Relaxed crystal structures

ZnCoW2O8 (P2), relaxed in r2SCAN+U:
{"group": "P2", "cell": {"a": 4.665, "b": 5.714, "c": 4.94, "beta": 90.32}, "sites": [["Co", "1c", 0.5, 0.665, 0], ["Zn", "1d", 0.5, 0.3241, 0.5], ["W", "1a", 0, 0.182, 0], ["W", "1b", 0, 0.8207, 0.5], ["O", "2e", 0.2166, 0.1094, 0.6848], ["O", "2e", 0.7838, 0.8961, 0.8159], ["O", "2e", 0.257, 0.3775, 0.1516], ["O", "2e", 0.743, 0.627, 0.35]]}

ZnCoW2O8 (P2), relaxed in r2SCAN+U:
{"group": "P2", "cell": {"a": 4.63, "b": 5.719, "c": 5.022, "beta": 90.11}, "sites": [["W", "1a", 0, 0.19, 0], ["W", "1c", 0.5, 0.6906, 0], ["Co", "1b", 0, 0.8352, 0.5], ["Zn", "1d", 0.5, 0.3274, 0.5], ["O", "2e", 0.2563, 0.3877, 0.1545], ["O", "2e", 0.2435, 0.8889, 0.1534], ["O", "2e", 0.2083, 0.1134, 0.6971], ["O", "2e", 0.2914, 0.6128, 0.6982]]}

CoGeWO6 (P42nm), relaxed in r2SCAN+U:
{"group": "P4_2nm", "cell": {"a": 4.596, "c": 8.851}, "sites": [["Co", "2a", 0, 0, 0], ["W", "2a", 0, 0, 0.3268], ["Ge", "2a", 0, 0, 0.6678], ["O", "4c", 0.3163, 0.3163, 0.0019], ["O", "4c", 0.2972, 0.2972, 0.3196], ["O", "4c", 0.289, 0.289, 0.6818]]}
